Relaxed surfaces of Nb4InC3 (P63/mmc)

Miller indices refer to the conventional cell with roughly a = 3.2 Å, c = 24.9 Å. A slab's termination, or an adsorbate's site, needn't be the most stable one. Unless it was free, the lattice is the bulk crystal's, which may come from another functional.

A (10-10) slab (24 C, 8 In and 32 Nb atoms), relaxed in r2SCAN with the first 40 atoms held:
64
Lattice="3.1634 0 0 0 24.9531 0 0 0 30.3045" pbc="T T F"
Nb 1.582 1.335 11.956
Nb 1.582 11.142 11.956
C 1.582 15.101 11.956
C 1.582 22.329 11.956
C 0 2.625 12.869
C 0 9.852 12.869
Nb 0 13.811 12.869
In 0 18.715 12.869
Nb 0 23.618 12.869
C 1.582 0 13.782
Nb 1.582 3.787 13.782
Nb 1.582 8.689 13.782
C 1.582 12.477 13.782
Nb 1.582 16.264 13.782
Nb 1.582 21.166 13.782
Nb 0 1.335 14.696
In 0 6.238 14.696
Nb 0 11.142 14.696
C 0 15.101 14.696
C 0 22.329 14.696
C 1.582 2.625 15.609
C 1.582 9.852 15.609
Nb 1.582 13.811 15.609
In 1.582 18.715 15.609
Nb 1.582 23.618 15.609
C 0 0 16.522
Nb 0 3.787 16.522
Nb 0 8.689 16.522
C 0 12.477 16.522
Nb 0 16.264 16.522
Nb 0 21.166 16.522
Nb 1.582 1.335 17.435
In 1.582 6.238 17.435
Nb 1.582 11.142 17.435
C 1.582 15.101 17.435
C 1.582 22.329 17.435
C 0 2.625 18.348
C 0 9.852 18.348
Nb 0 13.811 18.348
Nb 0 23.618 18.348
In 0 18.715 7.369
Nb 1.582 16.266 8.521
Nb 1.582 21.163 8.521
C 0 15.013 9.146
C 0 22.417 9.146
In 1.582 18.715 10.132
Nb 1.582 13.794 10.267
Nb 1.582 23.636 10.267
C 0 0.087 10.982
C 0 12.39 10.982
Nb 0 16.277 11.038
Nb 0 21.152 11.038
Nb 1.582 3.801 19.266
Nb 1.582 8.676 19.266
C 1.582 12.563 19.323
C 1.582 24.867 19.323
Nb 0 1.317 20.038
Nb 0 11.16 20.038
In 0 6.238 20.173
C 1.582 2.536 21.158
C 1.582 9.94 21.158
Nb 0 3.79 21.784
Nb 0 8.687 21.784
In 1.582 6.238 22.935
